Relaxed surfaces of BaO2 (I4/mmm)

Miller indices refer to the conventional cell with roughly a = 3.8 Å, c = 6.8 Å. A slab's termination, or an adsorbate's site, needn't be the most stable one. Unless it was free, the lattice is the bulk crystal's, which may come from another functional.

A (100) slab with H2O added as an adsorbate (8 Ba, 2 H and 17 O atoms), relaxed in r2SCAN with the first 9 atoms held:
27
Lattice="6.8575 0 0 0 7.6209 0 0 0 23.4209" pbc="T T F"
O 2.684 0.001 6.826
O 4.17 0.001 6.825
Ba 6.856 0.001 6.912
O 0.74 1.775 8.619
Ba 3.427 1.77 8.595
O 6.111 1.774 8.623
O 0.743 5.849 8.621
O 6.114 5.849 8.621
Ba 3.427 5.852 8.595
Ba 6.844 3.831 10.126
O 4.168 3.774 10.313
O 2.689 3.796 10.374
O 2.698 0.023 10.496
O 4.177 0.051 10.593
Ba 6.849 7.565 10.706
O 0.711 5.451 12.149
O 0.483 2.148 12.238
O 6.088 5.484 12.227
Ba 3.339 2.038 12.395
Ba 3.357 5.691 12.437
O 6.838 1.246 13.296
H 0.861 0.744 13.586
O 2.203 0.147 13.847
O 4.184 3.822 14.096
Ba 0.037 3.933 14.081
O 2.697 3.833 14.162
H 2.322 0.184 14.802

A (100) slab with H2O added as an adsorbate (8 Ba, 2 H and 17 O atoms), relaxed in r2SCAN with the first 9 atoms held:
27
Lattice="6.8575 0 0 0 7.6209 0 0 0 23.4209" pbc="T T F"
O 2.684 0.001 6.826
O 4.17 0.001 6.825
Ba 6.856 0.001 6.912
O 0.74 1.775 8.619
Ba 3.427 1.77 8.595
O 6.111 1.774 8.623
O 0.743 5.849 8.621
O 6.114 5.849 8.621
Ba 3.427 5.852 8.595
Ba 6.857 3.812 10.225
O 2.687 3.808 10.377
O 4.167 3.815 10.379
O 2.687 0.004 10.552
O 4.167 7.618 10.559
Ba 0.003 0.005 10.725
Ba 3.429 2.031 12.312
O 6.102 2.024 12.303
O 0.731 2.055 12.309
O 0.745 5.575 12.307
Ba 3.425 5.591 12.312
O 6.116 5.594 12.286
O 2.727 3.796 14.118
O 4.202 3.822 14.097
Ba 6.792 3.823 14.058
H 2.225 3.947 15.615
O 1.545 4.057 16.36
H 1.982 3.82 17.18

A (100) slab with H2O added as an adsorbate (8 Ba, 2 H and 17 O atoms), relaxed in r2SCAN with the first 9 atoms held:
27
Lattice="6.8575 0 0 0 7.6209 0 0 0 23.4209" pbc="T T F"
O 2.684 0.001 6.826
O 4.17 0.001 6.825
Ba 6.856 0.001 6.912
O 0.74 1.775 8.619
Ba 3.427 1.77 8.595
O 6.111 1.774 8.623
O 0.743 5.849 8.621
O 6.114 5.849 8.621
Ba 3.427 5.852 8.595
Ba 0.004 3.841 10.14
O 2.7 3.735 10.417
O 4.182 3.732 10.401
O 2.685 7.582 10.475
O 4.163 0.006 10.564
Ba 6.829 7.618 10.715
O 0.46 2.19 12.155
O 0.724 5.487 12.267
Ba 3.471 5.521 12.35
O 6.103 5.523 12.298
Ba 3.298 1.863 12.473
O 6.387 1.427 13.037
H 1.194 6.728 13.285
H 0.752 0.537 13.608
O 1.563 7.557 13.697
O 4.138 3.717 14.08
O 2.653 3.77 14.083
Ba 6.812 3.766 14.089

A (100) slab with H2O added as an adsorbate (8 Ba, 2 H and 17 O atoms), relaxed in r2SCAN with the first 9 atoms held:
27
Lattice="6.8575 0 0 0 7.6209 0 0 0 23.4209" pbc="T T F"
O 2.684 0.001 6.826
O 4.17 0.001 6.825
Ba 6.856 0.001 6.912
O 0.74 1.775 8.619
Ba 3.427 1.77 8.595
O 6.111 1.774 8.623
O 0.743 5.849 8.621
O 6.114 5.849 8.621
Ba 3.427 5.852 8.595
Ba 0.002 3.812 10.211
O 2.693 3.81 10.391
O 4.174 3.812 10.352
O 4.172 0.002 10.533
O 2.691 7.62 10.493
Ba 6.845 0.002 10.658
O 0.725 2.048 12.331
O 6.102 2.016 12.326
O 0.724 5.579 12.332
O 6.102 5.608 12.325
Ba 3.469 2.01 12.371
Ba 3.467 5.61 12.368
H 1.211 0.776 13.346
H 1.21 6.849 13.345
O 1.695 0.002 13.741
O 2.679 3.812 14.063
O 4.164 3.811 14.121
Ba 6.82 3.813 14.068

A (100) slab with NH3 added as an adsorbate (8 Ba, 3 H, 1 N and 16 O atoms), relaxed in r2SCAN with the first 9 atoms held:
28
Lattice="6.8575 0 0 0 7.6209 0 0 0 23.4209" pbc="T T F"
O 2.684 0.001 6.826
O 4.17 0.001 6.825
Ba 6.856 0.001 6.912
O 0.74 1.775 8.619
Ba 3.427 1.77 8.595
O 6.111 1.774 8.623
O 0.743 5.849 8.621
O 6.114 5.849 8.621
Ba 3.427 5.852 8.595
Ba 0.009 3.789 10.146
O 2.707 3.873 10.407
O 4.186 3.88 10.395
O 2.687 0.025 10.524
O 4.167 7.613 10.546
Ba 6.838 0.001 10.722
O 0.579 5.467 12.178
O 0.735 2.104 12.257
Ba 3.456 2.073 12.324
O 6.113 2.093 12.291
Ba 3.385 5.7 12.451
O 6.235 6.043 12.863
H 1.253 0.888 13.637
H 0.899 6.98 13.918
Ba 6.814 3.84 14.036
N 1.658 0.034 14.054
O 2.657 3.809 14.108
O 4.143 3.832 14.119
H 1.747 0.185 15.053

A (100) slab with NH3 added as an adsorbate (8 Ba, 3 H, 1 N and 16 O atoms), relaxed in r2SCAN with the first 9 atoms held:
28
Lattice="6.8575 0 0 0 7.6209 0 0 0 23.4209" pbc="T T F"
O 2.684 0.001 6.826
O 4.17 0.001 6.825
Ba 6.856 0.001 6.912
O 0.74 1.775 8.619
Ba 3.427 1.77 8.595
O 6.111 1.774 8.623
O 0.743 5.849 8.621
O 6.114 5.849 8.621
Ba 3.427 5.852 8.595
Ba -0.001 3.813 10.207
O 2.686 3.819 10.345
O 4.167 3.816 10.375
O 2.689 0.01 10.54
O 4.17 0.005 10.526
Ba 0.007 7.618 10.697
O 0.741 2.034 12.306
Ba 3.423 2.043 12.337
O 0.763 5.6 12.307
O 6.134 5.573 12.311
O 6.116 1.96 12.392
Ba 3.425 5.619 12.354
H 5.49 0.477 13.809
Ba 0.04 3.815 14.014
O 2.713 3.811 14.148
O 4.2 3.835 14.136
N 4.682 0.095 14.313
H 4.96 6.823 14.706
H 4.503 0.715 15.097

A (100) slab with NH3 added as an adsorbate (8 Ba, 3 H, 1 N and 16 O atoms), relaxed in r2SCAN with the first 9 atoms held:
28
Lattice="6.8575 0 0 0 7.6209 0 0 0 23.4209" pbc="T T F"
O 2.684 0.001 6.826
O 4.17 0.001 6.825
Ba 6.856 0.001 6.912
O 0.74 1.775 8.619
Ba 3.427 1.77 8.595
O 6.111 1.774 8.623
O 0.743 5.849 8.621
O 6.114 5.849 8.621
Ba 3.427 5.852 8.595
Ba 0 3.814 10.197
O 2.697 3.804 10.376
O 4.177 3.797 10.356
O 2.691 -0.001 10.522
O 4.172 0.003 10.536
Ba 6.853 0.011 10.686
O 0.748 2.093 12.268
O 0.724 5.561 12.289
Ba 3.448 5.595 12.35
O 6.1 5.593 12.321
Ba 3.47 2.01 12.365
O 6.131 1.961 12.404
H 1.292 0.814 13.705
H 1.257 6.823 13.683
Ba 6.824 3.817 14.026
N 1.809 7.615 14.038
O 2.679 3.81 14.112
O 4.165 3.817 14.133
H 1.787 7.595 15.051

A (100) slab with NH3 added as an adsorbate (8 Ba, 3 H, 1 N and 16 O atoms), relaxed in r2SCAN with the first 9 atoms held:
28
Lattice="6.8575 0 0 0 7.6209 0 0 0 23.4209" pbc="T T F"
O 2.684 0.001 6.826
O 4.17 0.001 6.825
Ba 6.856 0.001 6.912
O 0.74 1.775 8.619
Ba 3.427 1.77 8.595
O 6.111 1.774 8.623
O 0.743 5.849 8.621
O 6.114 5.849 8.621
Ba 3.427 5.852 8.595
Ba 0.001 3.812 10.2
O 4.174 3.811 10.341
O 2.694 3.811 10.374
O 4.17 0.001 10.534
O 2.689 7.619 10.536
Ba 6.855 0.002 10.686
Ba 3.458 2.02 12.349
O 6.104 2.012 12.332
O 0.729 2.061 12.31
O 0.727 5.569 12.317
Ba 3.456 5.598 12.347
O 6.101 5.609 12.329
H 1.325 0.811 13.772
H 1.321 6.821 13.752
Ba 6.808 3.81 14.025
N 1.877 0.001 14.075
O 2.668 3.81 14.103
O 4.154 3.809 14.145
H 1.912 7.608 15.087

A (100) slab (8 Ba and 16 O atoms), relaxed in r2SCAN with the first 9 atoms held:
24
Lattice="6.8575 0 0 0 7.6209 0 0 0 23.4209" pbc="T T F"
O 2.684 0.001 6.826
O 4.17 0.001 6.825
Ba 6.856 0.001 6.912
O 0.74 1.775 8.619
Ba 3.427 1.77 8.595
O 6.111 1.774 8.623
O 0.743 5.849 8.621
O 6.114 5.849 8.621
Ba 3.427 5.852 8.595
Ba 6.857 3.812 10.208
O 2.687 3.809 10.369
O 4.167 3.814 10.373
O 4.168 0.003 10.546
O 2.688 7.62 10.554
Ba 0.001 0.001 10.716
O 0.744 2.039 12.302
Ba 3.43 2.041 12.328
O 6.115 2.036 12.303
O 0.742 5.584 12.302
Ba 3.43 5.582 12.328
O 6.114 5.588 12.303
Ba 0.001 3.812 14.011
O 2.685 3.811 14.093
O 4.171 3.811 14.099
